Relaxed structures from a DFT study of the Rh vacancy on Al/Rh-terminated CsCl-type RhAl(110)

They can include metastable forms and reference structures, such as a clean host or a free molecule. Learned potentials proposed many of the starting structures, and made any amorphous part.

A slab (Al40Rh39), relaxed in r2SCAN with the first 32 atoms held:
79
Lattice="5.9571 -8.4246 0 5.9571 8.4246 0 0 0 23" pbc="T T F"
Al 4.468 -6.318 6.5
Rh 2.978 -4.212 6.5
Rh 5.957 -4.212 6.5
Al 1.489 -2.106 6.5
Al 4.468 -2.106 6.5
Al 7.446 -2.106 6.5
Rh 0 0 6.5
Rh 2.978 0 6.5
Rh 5.957 0 6.5
Rh 8.936 0 6.5
Al 1.489 2.106 6.5
Al 4.468 2.106 6.5
Al 7.446 2.106 6.5
Rh 2.978 4.212 6.5
Rh 5.957 4.212 6.5
Al 4.468 6.318 6.5
Rh 5.957 -6.318 8.606
Al 4.468 -4.212 8.606
Al 7.446 -4.212 8.606
Rh 2.978 -2.106 8.606
Rh 5.957 -2.106 8.606
Rh 8.936 -2.106 8.606
Al 1.489 0 8.606
Al 4.468 0 8.606
Al 7.446 0 8.606
Al 10.425 0 8.606
Rh 2.978 2.106 8.606
Rh 5.957 2.106 8.606
Rh 8.936 2.106 8.606
Al 4.468 4.212 8.606
Al 7.446 4.212 8.606
Rh 5.957 6.318 8.606
Al 4.492 -6.315 10.736
Al 7.442 -6.311 10.726
Rh 2.982 -4.217 10.702
Rh 5.958 -4.215 10.714
Rh 8.93 -4.205 10.703
Al 4.47 -2.104 10.703
Al 7.444 -2.104 10.707
Rh 0.004 0.005 10.696
Rh 2.985 -0.001 10.678
Rh 5.959 0.002 10.701
Rh 8.932 0 10.693
Al 4.452 2.106 10.729
Al 7.444 2.105 10.699
Rh 5.952 4.209 10.701
Al 4.469 6.315 10.699
Al 7.443 6.313 10.698
Al 4.473 -4.201 12.841
Rh 2.966 -2.102 12.755
Rh 5.96 -2.081 12.768
Rh 8.941 -2.102 12.77
Al 1.542 0.008 12.763
Al 4.451 0.006 12.846
Al 10.408 -0.005 12.771
Rh 2.974 2.107 12.788
Rh 5.968 2.09 12.774
Rh 8.934 2.106 12.773
Al 4.468 4.204 12.838
Al 7.429 4.212 12.815
Rh 5.952 6.367 12.793
Rh 5.962 -6.392 12.88
Al 7.425 -4.245 12.855
Al 7.472 0.005 12.861
Rh 8.914 -4.176 14.805
Rh 5.927 -4.103 14.822
Rh 2.863 -0.037 14.832
Rh 5.96 0.012 14.835
Rh 9.135 0.01 14.846
Rh 5.963 4.205 14.816
Rh 8.884 4.239 14.814
Al 7.477 -2.044 14.947
Al 4.432 2.115 14.935
Al 6.093 -8.199 15.022
Al 4.37 -6.144 14.962
Al 4.424 -2.085 14.958
Al 7.456 2.104 14.985
Al 4.448 6.222 14.972
Al 7.451 6.255 14.996

A slab (Al40Rh39), relaxed in r2SCAN with the first 32 atoms held:
79
Lattice="5.9571 -8.4246 0 5.9571 8.4246 0 0 0 23" pbc="T T F"
Al 4.468 -6.318 6.5
Rh 2.978 -4.212 6.5
Rh 5.957 -4.212 6.5
Al 1.489 -2.106 6.5
Al 4.468 -2.106 6.5
Al 7.446 -2.106 6.5
Rh 0 0 6.5
Rh 2.978 0 6.5
Rh 5.957 0 6.5
Rh 8.936 0 6.5
Al 1.489 2.106 6.5
Al 4.468 2.106 6.5
Al 7.446 2.106 6.5
Rh 2.978 4.212 6.5
Rh 5.957 4.212 6.5
Al 4.468 6.318 6.5
Rh 5.957 -6.318 8.606
Al 4.468 -4.212 8.606
Al 7.446 -4.212 8.606
Rh 2.978 -2.106 8.606
Rh 5.957 -2.106 8.606
Rh 8.936 -2.106 8.606
Al 1.489 0 8.606
Al 4.468 0 8.606
Al 7.446 0 8.606
Al 10.425 0 8.606
Rh 2.978 2.106 8.606
Rh 5.957 2.106 8.606
Rh 8.936 2.106 8.606
Al 4.468 4.212 8.606
Al 7.446 4.212 8.606
Rh 5.957 6.318 8.606
Al 4.466 -6.314 10.691
Rh 2.978 -4.211 10.705
Rh 5.958 -4.199 10.71
Rh 8.929 -4.208 10.714
Al 4.478 -2.102 10.707
Al 7.443 -2.105 10.713
Rh 2.984 -0.004 10.694
Rh 5.959 0.009 10.703
Rh 8.93 -0.004 10.699
Al 1.496 2.112 10.691
Al 4.455 2.104 10.73
Al 7.449 2.103 10.72
Rh 5.954 4.2 10.703
Al 4.472 6.308 10.697
Al 7.444 6.31 10.697
Rh 5.958 8.407 10.676
Rh 5.965 -6.348 12.718
Rh 2.974 -2.114 12.764
Rh 5.968 -2.109 12.796
Rh 8.952 -2.096 12.774
Al 1.49 0.007 12.796
Al 10.443 0 12.777
Rh 2.946 2.103 12.798
Rh 5.957 2.079 12.796
Rh 8.967 2.108 12.788
Al 4.466 4.195 12.832
Al 7.434 4.191 12.824
Rh 5.962 6.343 12.793
Al 4.504 -4.193 12.866
Al 7.376 -4.238 12.947
Al 4.443 0.002 12.857
Al 7.485 0.016 12.872
Rh 8.94 -4.162 14.816
Rh 2.802 -0.043 14.837
Rh 5.958 -0.038 14.844
Rh 5.952 4.17 14.823
Rh 8.93 4.194 14.807
Al 4.66 -6.045 14.944
Al 4.399 -2.083 14.914
Al 7.556 -2.002 14.921
Rh 9.208 0.053 14.857
Al 4.371 2.069 14.976
Al 7.477 2.074 14.967
Al 4.474 6.232 14.988
Al 7.464 6.195 14.987
Rh 7.225 -6.203 15.078
Al 6.014 -8.309 15.225

A slab (Al40Rh39), relaxed in r2SCAN with the first 32 atoms held:
79
Lattice="5.9571 -8.4246 0 5.9571 8.4246 0 0 0 23" pbc="T T F"
Al 4.468 -6.318 6.5
Rh 2.978 -4.212 6.5
Rh 5.957 -4.212 6.5
Al 1.489 -2.106 6.5
Al 4.468 -2.106 6.5
Al 7.446 -2.106 6.5
Rh 0 0 6.5
Rh 2.978 0 6.5
Rh 5.957 0 6.5
Rh 8.936 0 6.5
Al 1.489 2.106 6.5
Al 4.468 2.106 6.5
Al 7.446 2.106 6.5
Rh 2.978 4.212 6.5
Rh 5.957 4.212 6.5
Al 4.468 6.318 6.5
Rh 5.957 -6.318 8.606
Al 4.468 -4.212 8.606
Al 7.446 -4.212 8.606
Rh 2.978 -2.106 8.606
Rh 5.957 -2.106 8.606
Rh 8.936 -2.106 8.606
Al 1.489 0 8.606
Al 4.468 0 8.606
Al 7.446 0 8.606
Al 10.425 0 8.606
Rh 2.978 2.106 8.606
Rh 5.957 2.106 8.606
Rh 8.936 2.106 8.606
Al 4.468 4.212 8.606
Al 7.446 4.212 8.606
Rh 5.957 6.318 8.606
Al 4.47 -6.321 10.704
Rh 2.979 -4.212 10.703
Rh 5.957 -4.205 10.694
Al 1.487 -2.103 10.704
Al 4.468 -2.104 10.701
Al 7.446 -2.104 10.701
Rh 0 0 10.72
Rh 2.976 0 10.705
Rh 5.957 0 10.698
Rh 8.938 0 10.705
Al 1.487 2.104 10.704
Al 4.468 2.104 10.701
Al 7.446 2.104 10.701
Rh 2.978 4.213 10.703
Rh 5.957 4.205 10.694
Al 4.47 6.321 10.704
Rh 5.957 -6.345 12.779
Al 4.47 -4.208 12.829
Al 7.444 -4.208 12.829
Rh 2.976 -2.1 12.766
Rh 5.957 -2.109 12.775
Rh 8.938 -2.099 12.766
Al 4.474 0 12.824
Al 7.441 0 12.824
Rh 2.976 2.1 12.766
Rh 5.957 2.11 12.775
Rh 8.938 2.1 12.766
Al 4.47 4.209 12.829
Al 7.444 4.209 12.829
Rh 5.957 6.346 12.779
Al 1.453 0 12.913
Al 10.461 0 12.913
Rh 5.957 -4.266 14.821
Rh 2.979 -4.212 14.822
Rh 3.014 0 14.813
Rh 5.957 0 14.819
Rh 8.9 0 14.813
Rh 2.979 4.213 14.822
Rh 5.957 4.267 14.821
Al 1.541 -2.113 14.922
Al 10.373 -2.113 14.921
Al 1.541 2.114 14.922
Al 10.373 2.113 14.922
Al 4.495 -2.127 14.998
Al 7.42 -2.127 14.998
Al 4.495 2.128 14.998
Al 7.419 2.128 14.998
